Crystal record: Mg2Ta2O7 (P-1)

The starting structure is a guess, made by putting other elements into another crystal's structure, and relaxing or resizing it with learned potentials.

VASP relaxed the cell in HSE06, with PBE PAW potentials (O, Mg, Ta_pv), a 520 eV cutoff, Gaussian smearing of 0.02 eV, 25% exact exchange screened at 0.2 1/Å, Pulay mixing, and energies, forces and stresses corrected to twice the k-points along each axis by r2SCAN's change. A copy was also relaxed with r2SCAN (VASP) and the machine-learned potential MACE-MPA-0.

Computing times, on virtual CPUs of a shared Intel Xeon server
Method | k-points | One run
HSE06 (VASP) | 3×3×3 | 7.8 min on 16 CPUs
r2SCAN (VASP) | 5×5×5 | 3.5 min on 2 CPUs
TASK (VASP) | 5×5×5 | 4.2 min on 1 CPU
MACE-MPA-0 | n/a | under 1 s on 1 CPU
One run is the wall time to compute the 11-atom cell from scratch, at fixed geometry with those k-points, plus any analysis of its bands, orbitals and charges, which differs between methods. Semilocal runs correct the energies, forces and stresses of HSE06 (VASP) for a coarse k-mesh, and a single run's time leaves them out.

The HSE06 k-mesh is coarse, which can put its gap about 0.05 eV off.

Band gap (eV): HSE06 gives 5.50, r2SCAN gives 4.41
Formation energy (eV/atom): HSE06 gives −2.968, r2SCAN gives −3.117, MACE-MPA-0 gives −3.021
Volume per atom (Å³): HSE06 gives 12.61, r2SCAN gives 12.61, MACE-MPA-0 gives 13.08
Bulk modulus (GPa): MACE-MPA-0 gives 115
Harmonic-mean electron mass (m_e): r2SCAN gives 1.498

In HSE06 the gap is indirect.

At 0 K, PBEsol in the program VASP finds no imaginary vibration at the zone centre.

The crystal is triclinic (P-1). Its primitive cell in extended XYZ format, in Å:
11
Lattice="-0.4299 -1.1884 4.9443 5.2621 -0.1108 0.1432 -1.0242 5.3325 0.0001" pbc="T T T"
O 0.741 1.796 2.143
O 3.067 2.237 2.944
O 0.216 -0.386 4.078
O 3.592 4.419 1.01
O 0.648 2.127 4.868
O 3.16 1.907 0.22
O 2.416 -0.65 2.544
Mg 4.779 1.038 0.899
Mg -0.971 2.995 4.189
Ta 1.595 0.759 3.556
Ta 2.214 3.275 1.532